Relaxed structures from a DFT study of Ga on Mo's site at the top of the slip by 1/2[11-1] on (112) in Mo (Im-3m)

They can include metastable forms and reference structures, such as a clean host or a free molecule. Learned potentials proposed many of the starting structures, and made any amorphous part.

A guest at one site (GaMo101), relaxed in r2SCAN with the slip held:
102
Lattice="0 -8.9119 0 8.1861 4.4559 0 0.6458 -2.228 22.0509" pbc="T T T"
Mo 0.91 -6.685 0.549
Mo 3.638 -6.684 0.548
Mo 0.909 -2.228 0.547
Mo 3.637 -2.228 0.548
Mo 6.367 -2.228 0.546
Mo 6.369 2.23 0.547
Mo 1.818 -4.456 1.836
Mo 4.551 -4.457 1.838
Mo 7.274 -4.456 1.835
Mo 1.819 0 1.839
Mo 4.548 0 1.832
Mo 7.276 0.001 1.837
Mo 2.73 -6.685 3.125
Mo 2.731 -2.228 3.125
Mo 5.457 -2.228 3.128
Mo 8.185 -2.229 3.124
Mo 5.457 2.228 3.129
Mo 8.184 2.229 3.125
Mo 0.908 -8.912 4.409
Mo 0.909 -4.456 4.416
Mo 3.635 -4.456 4.41
Mo 6.372 -4.456 4.426
Mo 3.639 0 4.408
Mo 6.366 0 4.413
Mo 1.818 -6.677 5.701
Mo 4.548 -6.681 5.703
Mo 1.817 -2.234 5.7
Mo 4.55 -2.231 5.706
Mo 7.277 -2.234 5.7
Mo 7.277 2.234 5.701
Mo 2.728 -4.455 6.977
Mo 5.428 -4.456 6.979
Mo 8.2 -4.456 6.994
Mo 2.744 -0.001 6.955
Mo 5.465 0 6.973
Mo 8.179 0 6.964
Mo 0.918 -6.669 8.275
Mo 3.622 -6.714 8.292
Mo 0.92 -2.243 8.275
Mo 3.622 -2.199 8.29
Mo 6.374 -2.237 8.259
Mo 6.373 2.237 8.257
Ga 1.811 -8.913 9.463
Mo 1.822 -4.456 9.537
Mo 4.54 -4.454 9.543
Mo 7.225 -4.46 9.531
Mo 4.636 0.004 9.524
Mo 7.252 -0.001 9.544
Mo 1.54 -6.728 10.991
Mo 1.528 -2.187 10.989
Mo 7.016 -2.231 11.036
Mo 7.014 2.229 11.039
Mo 4.304 -6.641 11.057
Mo 4.302 -2.266 11.057
Mo 2.459 -8.912 12.243
Mo 2.47 -4.456 12.318
Mo 5.197 -4.454 12.327
Mo 5.18 0 12.293
Mo 7.956 -0.001 12.303
Mo 7.899 -4.457 12.351
Mo 0.65 -6.685 13.588
Mo 3.372 -6.685 13.597
Mo 6.103 -6.695 13.61
Mo 0.65 -2.227 13.591
Mo 3.37 -2.227 13.596
Mo 6.103 -2.217 13.609
Mo 1.557 -8.911 14.866
Mo 1.558 -4.457 14.867
Mo 4.286 -4.456 14.874
Mo 7.013 -4.455 14.877
Mo 4.274 -0.001 14.853
Mo 7.015 0 14.862
Mo 2.464 -6.683 16.155
Mo 5.193 -6.687 16.159
Mo 2.464 -2.229 16.156
Mo 5.192 -2.225 16.158
Mo 7.924 -2.228 16.16
Mo 7.925 2.228 16.16
Mo 0.647 -8.912 17.446
Mo 3.374 -8.912 17.447
Mo 0.645 -4.455 17.445
Mo 3.375 -4.456 17.447
Mo 6.102 -0.001 17.444
Mo 6.104 -4.456 17.452
Mo 1.554 -6.684 18.736
Mo 4.284 -6.685 18.735
Mo 7.013 -6.684 18.738
Mo 1.555 -2.227 18.736
Mo 4.285 -2.227 18.736
Mo 7.013 -2.228 18.738
Mo 2.465 -8.911 20.024
Mo 2.465 -4.456 20.025
Mo 5.193 -4.457 20.023
Mo 7.923 -4.456 20.026
Mo 5.195 0.001 20.024
Mo 7.921 -0.001 20.024
Mo 0.646 -6.684 21.31
Mo 3.375 -6.684 21.311
Mo 6.101 -6.684 21.31
Mo 0.648 -2.228 21.312
Mo 3.374 -2.228 21.31
Mo 6.103 -2.229 21.313

A guest at one site (GaMo101), relaxed in r2SCAN with the slip held:
102
Lattice="0 -8.9119 0 8.1861 4.4559 0 0.6458 -2.228 22.0509" pbc="T T T"
Mo 3.64 -6.684 0.543
Mo 0.907 -2.228 0.546
Mo 3.641 -2.228 0.549
Mo 6.364 -2.228 0.545
Mo 6.367 2.229 0.548
Mo 0.91 -6.685 0.55
Mo 1.821 -4.457 1.835
Mo 4.545 -4.457 1.834
Mo 7.277 -4.454 1.834
Mo 1.822 0.001 1.836
Mo 4.545 0.001 1.835
Mo 7.277 -0.001 1.834
Mo 2.724 -6.684 3.126
Mo 2.727 -2.228 3.12
Mo 5.468 -2.227 3.135
Mo 8.181 -2.228 3.116
Mo 5.457 2.228 3.126
Mo 8.187 2.228 3.127
Mo 0.908 -8.919 4.408
Mo 3.642 -4.45 4.405
Mo 0.908 -4.448 4.408
Mo 6.364 -4.449 4.408
Mo 3.643 -0.007 4.406
Mo 6.363 -0.006 4.407
Mo 1.827 -6.684 5.664
Mo 4.554 -6.684 5.696
Mo 1.823 -2.228 5.697
Mo 4.524 -2.227 5.7
Mo 7.297 -2.229 5.734
Mo 7.262 2.228 5.694
Mo 2.726 -4.484 6.978
Mo 5.46 -4.455 6.963
Mo 8.186 -4.473 6.962
Mo 2.725 0.028 6.976
Mo 5.461 -0.001 6.963
Mo 8.185 0.016 6.96
Mo 6.311 -2.228 8.248
Ga 0.918 -6.684 8.272
Mo 3.671 -6.682 8.263
Mo 0.911 -2.228 8.259
Mo 3.645 -2.228 8.255
Mo 6.374 2.227 8.259
Mo 1.845 -8.951 9.546
Mo 4.533 -4.46 9.546
Mo 1.83 -4.411 9.541
Mo 7.275 -4.41 9.509
Mo 7.271 -0.05 9.512
Mo 4.534 0.004 9.545
Mo 1.585 -6.678 10.969
Mo 4.26 -2.227 11.028
Mo 7.032 2.229 11.008
Mo 4.297 -6.687 11.056
Mo 1.548 -2.228 11.065
Mo 6.983 -2.233 11.055
Mo 2.459 -8.902 12.31
Mo 2.461 -4.466 12.308
Mo 5.194 -4.465 12.324
Mo 7.926 -4.449 12.314
Mo 5.199 0.009 12.325
Mo 7.923 -0.006 12.314
Mo 0.651 -6.684 13.593
Mo 3.368 -6.685 13.591
Mo 6.113 -6.683 13.599
Mo 0.645 -2.229 13.608
Mo 3.373 -2.228 13.605
Mo 6.097 -2.227 13.599
Mo 1.555 -8.909 14.874
Mo 1.553 -4.457 14.874
Mo 4.285 -4.458 14.875
Mo 7.015 -4.454 14.875
Mo 4.284 0.003 14.873
Mo 7.014 -0.004 14.878
Mo 2.464 -6.683 16.159
Mo 5.194 -6.685 16.159
Mo 2.466 -2.227 16.159
Mo 5.193 -2.23 16.161
Mo 7.923 -2.228 16.157
Mo 7.922 2.228 16.161
Mo 3.374 -4.456 17.45
Mo 6.103 0 17.45
Mo 0.645 -8.911 17.45
Mo 3.375 -8.913 17.452
Mo 0.646 -4.455 17.451
Mo 6.103 -4.455 17.451
Mo 1.556 -6.684 18.736
Mo 4.284 -6.684 18.737
Mo 7.011 -6.684 18.739
Mo 1.555 -2.228 18.736
Mo 4.285 -2.228 18.737
Mo 7.013 -2.227 18.739
Mo 2.465 -8.911 20.023
Mo 2.465 -4.456 20.025
Mo 5.192 -4.456 20.024
Mo 7.925 -4.456 20.026
Mo 5.192 0 20.027
Mo 7.923 0 20.025
Mo 0.645 -6.685 21.313
Mo 3.373 -6.684 21.31
Mo 6.106 -6.683 21.309
Mo 0.645 -2.227 21.312
Mo 3.372 -2.229 21.309
Mo 6.104 -2.228 21.309

A guest at one site (GaMo101), relaxed in r2SCAN with the slip held:
102
Lattice="0 -8.9119 0 8.1861 4.4559 0 0.6458 -2.228 22.0509" pbc="T T T"
Mo 0.91 -6.685 0.548
Mo 3.64 -6.685 0.55
Mo 0.91 -2.226 0.547
Mo 3.64 -2.227 0.549
Mo 6.364 -2.227 0.547
Mo 6.365 2.227 0.548
Mo 1.817 -4.455 1.838
Mo 4.549 -4.457 1.834
Mo 7.285 -4.456 1.848
Mo 1.815 0.001 1.827
Mo 4.544 -0.001 1.838
Mo 7.276 0 1.841
Mo 2.729 -6.678 3.119
Mo 2.73 -2.235 3.118
Mo 5.463 -2.234 3.12
Mo 8.18 -2.234 3.116
Mo 5.462 2.233 3.119
Mo 8.181 2.235 3.116
Mo 0.922 -8.913 4.441
Mo 0.904 -4.455 4.408
Mo 3.644 -4.456 4.407
Mo 6.34 -4.456 4.416
Mo 3.645 0 4.371
Mo 6.375 0 4.408
Mo 4.543 -6.712 5.715
Mo 1.817 -6.649 5.673
Mo 1.818 -2.26 5.675
Mo 4.541 -2.2 5.712
Mo 7.284 -2.226 5.693
Mo 7.283 2.224 5.692
Mo 2.734 -4.455 6.971
Mo 5.456 -4.456 6.97
Mo 8.144 -4.456 6.951
Ga 2.727 -0.001 6.957
Mo 5.495 0 6.974
Mo 8.189 0 6.974
Mo 0.921 -6.709 8.228
Mo 0.913 -2.202 8.228
Mo 3.633 -6.66 8.267
Mo 3.637 -2.254 8.272
Mo 6.362 -2.223 8.264
Mo 6.364 2.223 8.267
Mo 1.788 -8.915 9.54
Mo 1.828 -4.455 9.541
Mo 4.597 -4.459 9.535
Mo 7.282 -4.45 9.538
Mo 4.46 -0.001 9.483
Mo 7.332 0 9.536
Mo 1.55 -6.688 11.032
Mo 4.299 -6.702 11.033
Mo 1.563 -2.228 11.032
Mo 4.291 -2.212 11.035
Mo 7.005 -2.24 11.042
Mo 6.998 2.247 11.041
Mo 2.457 -8.912 12.316
Mo 2.47 -4.458 12.316
Mo 5.186 -4.455 12.321
Mo 7.927 -4.456 12.32
Mo 5.198 0.002 12.301
Mo 7.925 0 12.311
Mo 0.645 -6.684 13.603
Mo 3.375 -6.686 13.599
Mo 6.104 -6.686 13.607
Mo 0.645 -2.229 13.602
Mo 3.376 -2.224 13.599
Mo 6.102 -2.227 13.606
Mo 1.556 -8.912 14.876
Mo 1.558 -4.455 14.874
Mo 4.286 -4.456 14.878
Mo 7.01 -4.457 14.875
Mo 4.282 0 14.877
Mo 7.012 0 14.872
Mo 2.464 -6.683 16.162
Mo 5.193 -6.684 16.161
Mo 2.463 -2.229 16.162
Mo 5.193 -2.226 16.163
Mo 7.924 -2.228 16.163
Mo 7.925 2.228 16.164
Mo 0.645 -8.911 17.452
Mo 3.374 -8.91 17.452
Mo 0.645 -4.457 17.451
Mo 3.374 -4.457 17.45
Mo 6.104 -4.457 17.451
Mo 6.105 -0.001 17.451
Mo 1.555 -6.684 18.739
Mo 4.285 -6.684 18.739
Mo 7.012 -6.684 18.739
Mo 1.557 -2.227 18.74
Mo 4.285 -2.228 18.736
Mo 7.011 -2.227 18.741
Mo 2.465 -8.913 20.027
Mo 2.464 -4.455 20.025
Mo 5.193 -4.457 20.024
Mo 7.924 -4.457 20.025
Mo 5.192 0.001 20.025
Mo 7.924 0.001 20.024
Mo 0.645 -6.683 21.312
Mo 3.374 -6.683 21.312
Mo 6.105 -6.684 21.314
Mo 0.643 -2.229 21.312
Mo 3.375 -2.229 21.317
Mo 6.105 -2.228 21.309

A guest at one site (GaMo101), relaxed in r2SCAN with the slip held:
102
Lattice="0 -8.9119 0 8.1861 4.4559 0 0.6458 -2.228 22.0509" pbc="T T T"
Ga 0.911 -6.683 0.542
Mo 3.673 -6.685 0.547
Mo 0.909 -2.228 0.544
Mo 3.641 -2.229 0.542
Mo 6.333 -2.228 0.542
Mo 6.363 2.229 0.548
Mo 4.539 -4.454 1.837
Mo 1.821 -4.426 1.843
Mo 7.284 -4.426 1.814
Mo 1.821 -0.032 1.844
Mo 4.538 -0.001 1.835
Mo 7.285 -0.029 1.816
Mo 2.707 -6.684 3.087
Mo 2.735 -2.227 3.118
Mo 5.45 -2.228 3.12
Mo 8.184 -2.229 3.145
Mo 5.486 2.228 3.109
Mo 8.182 2.228 3.12
Mo 0.909 -8.919 4.408
Mo 3.642 -4.463 4.407
Mo 6.362 -4.461 4.406
Mo 0.91 -4.448 4.408
Mo 3.643 0.007 4.408
Mo 6.363 0.005 4.405
Mo 1.823 -6.684 5.697
Mo 4.538 -6.684 5.678
Mo 1.822 -2.228 5.687
Mo 4.549 -2.228 5.686
Mo 7.277 -2.227 5.688
Mo 7.277 2.227 5.692
Mo 2.728 -4.458 6.963
Mo 5.459 -4.454 6.962
Mo 8.184 -4.455 6.961
Mo 2.729 0.001 6.964
Mo 5.459 -0.001 6.963
Mo 8.185 -0.001 6.96
Mo 0.908 -6.684 8.246
Mo 6.364 2.227 8.245
Mo 3.645 -6.683 8.251
Mo 0.909 -2.228 8.252
Mo 3.638 -2.228 8.254
Mo 6.366 -2.228 8.258
Mo 1.82 -8.908 9.529
Mo 1.818 -4.457 9.534
Mo 4.546 -4.458 9.532
Mo 7.276 -4.457 9.537
Mo 4.55 -0.001 9.539
Mo 7.277 0.001 9.535
Mo 1.554 -6.682 11.038
Mo 4.277 -6.681 11.04
Mo 1.56 -2.227 11.036
Mo 4.288 -2.232 11.037
Mo 7.009 -2.227 11.04
Mo 7.016 2.225 11.037
Mo 2.465 -8.914 12.312
Mo 2.463 -4.454 12.32
Mo 5.193 -4.456 12.317
Mo 7.925 -4.457 12.317
Mo 5.191 -0.001 12.322
Mo 7.925 0.002 12.318
Mo 0.645 -6.685 13.608
Mo 3.374 -6.683 13.604
Mo 6.104 -6.683 13.603
Mo 0.644 -2.227 13.607
Mo 3.374 -2.229 13.605
Mo 6.105 -2.228 13.605
Mo 1.557 -8.912 14.88
Mo 1.554 -4.455 14.878
Mo 4.288 -4.456 14.88
Mo 7.01 -4.456 14.88
Mo 4.285 0 14.873
Mo 7.011 0 14.878
Mo 2.467 -6.684 16.167
Mo 5.19 -6.685 16.166
Mo 2.467 -2.228 16.167
Mo 5.19 -2.227 16.167
Mo 7.924 -2.23 16.166
Mo 7.923 2.231 16.164
Mo 0.642 -8.912 17.447
Mo 3.371 -8.913 17.456
Mo 0.644 -4.455 17.459
Mo 3.374 -4.456 17.453
Mo 6.112 -4.456 17.467
Mo 6.104 0 17.459
Mo 1.556 -6.677 18.737
Mo 4.289 -6.679 18.739
Mo 7.008 -6.675 18.738
Mo 1.554 -2.236 18.738
Mo 4.289 -2.233 18.74
Mo 7.008 -2.236 18.737
Mo 2.468 -8.912 19.993
Mo 2.47 -4.455 20.024
Mo 5.167 -4.456 20.036
Mo 5.2 0 20.024
Mo 7.914 -0.001 20.028
Mo 7.941 -4.456 20.058
Mo 0.645 -6.651 21.296
Mo 3.368 -6.713 21.327
Mo 6.112 -6.687 21.306
Mo 0.645 -2.259 21.298
Mo 3.366 -2.199 21.327
Mo 6.112 -2.227 21.308

A guest at one site (GaMo101), relaxed in r2SCAN with the slip held:
102
Lattice="0 -8.9119 0 8.1861 4.4559 0 0.6458 -2.228 22.0509" pbc="T T T"
Mo 3.629 -6.685 0.549
Mo 6.373 -2.197 0.528
Mo 6.375 2.198 0.528
Mo 0.911 -6.717 0.558
Mo 0.911 -2.197 0.556
Mo 3.63 -2.226 0.55
Mo 1.8 -4.456 1.799
Mo 4.576 -4.456 1.821
Mo 7.272 -4.456 1.833
Mo 1.826 0.001 1.829
Mo 4.54 0.001 1.833
Mo 7.273 -0.001 1.859
Mo 2.733 -6.676 3.12
Mo 2.733 -2.236 3.12
Mo 5.453 -2.234 3.119
Mo 8.185 -2.235 3.121
Mo 5.453 2.233 3.118
Mo 8.186 2.236 3.12
Mo 0.912 -8.913 4.4
Mo 0.913 -4.456 4.412
Mo 3.63 -4.455 4.391
Mo 6.367 -4.456 4.405
Mo 3.638 -0.001 4.4
Mo 6.37 0.002 4.401
Mo 1.819 -6.682 5.691
Mo 4.549 -6.685 5.691
Mo 1.819 -2.23 5.692
Mo 4.55 -2.227 5.691
Mo 7.275 -2.228 5.691
Mo 7.275 2.228 5.69
Mo 2.732 -4.457 6.962
Mo 5.455 -4.456 6.959
Mo 8.187 -4.456 6.963
Mo 2.731 0 6.963
Mo 5.457 0 6.968
Mo 8.183 0 6.961
Mo 0.909 -6.683 8.251
Mo 3.638 -6.682 8.256
Mo 0.912 -2.23 8.251
Mo 3.637 -2.231 8.256
Mo 6.367 -2.229 8.257
Mo 6.367 2.231 8.255
Mo 1.821 -8.912 9.53
Mo 1.814 -4.456 9.532
Mo 4.546 -4.457 9.535
Mo 7.276 -4.459 9.532
Mo 4.551 0.001 9.531
Mo 7.279 0.003 9.537
Mo 1.553 -6.687 11.034
Mo 4.281 -6.685 11.04
Mo 1.555 -2.225 11.038
Mo 4.286 -2.227 11.036
Mo 7.018 -2.228 11.038
Mo 7.011 2.228 11.04
Mo 2.465 -8.915 12.315
Mo 2.465 -4.455 12.313
Mo 5.195 -4.453 12.314
Mo 7.92 -4.454 12.319
Mo 5.194 -0.002 12.314
Mo 7.923 -0.001 12.32
Mo 0.649 -6.684 13.61
Mo 3.375 -6.684 13.603
Mo 6.101 -6.684 13.607
Mo 0.644 -2.228 13.607
Mo 3.377 -2.228 13.611
Mo 6.1 -2.227 13.609
Mo 1.557 -8.911 14.88
Mo 1.557 -4.456 14.88
Mo 4.282 -4.457 14.879
Mo 7.013 -4.454 14.878
Mo 4.282 0.001 14.879
Mo 7.013 -0.002 14.879
Mo 2.462 -6.685 16.169
Mo 5.193 -6.683 16.17
Mo 2.465 -2.227 16.165
Mo 5.202 -2.229 16.179
Mo 7.919 -2.228 16.159
Mo 7.92 2.229 16.171
Mo 0.647 -4.449 17.449
Mo 6.098 -4.448 17.45
Mo 6.098 -0.008 17.45
Mo 0.646 -8.92 17.45
Mo 3.379 -8.917 17.452
Mo 3.379 -4.45 17.451
Mo 1.558 -6.683 18.711
Mo 4.292 -6.684 18.737
Mo 7.006 -6.685 18.742
Mo 1.56 -2.227 18.738
Mo 4.256 -2.228 18.749
Mo 7.032 -2.228 18.772
Mo 2.457 -8.882 20.042
Mo 2.459 -4.487 20.043
Mo 5.202 -4.458 20.02
Mo 7.921 -4.487 20.014
Mo 5.203 0.001 20.022
Mo 7.92 0.033 20.012
Ga 0.646 -6.684 21.311
Mo 3.41 -6.684 21.313
Mo 6.098 -6.683 21.314
Mo 0.646 -2.228 21.311
Mo 3.379 -2.229 21.307
Mo 6.068 -2.228 21.308
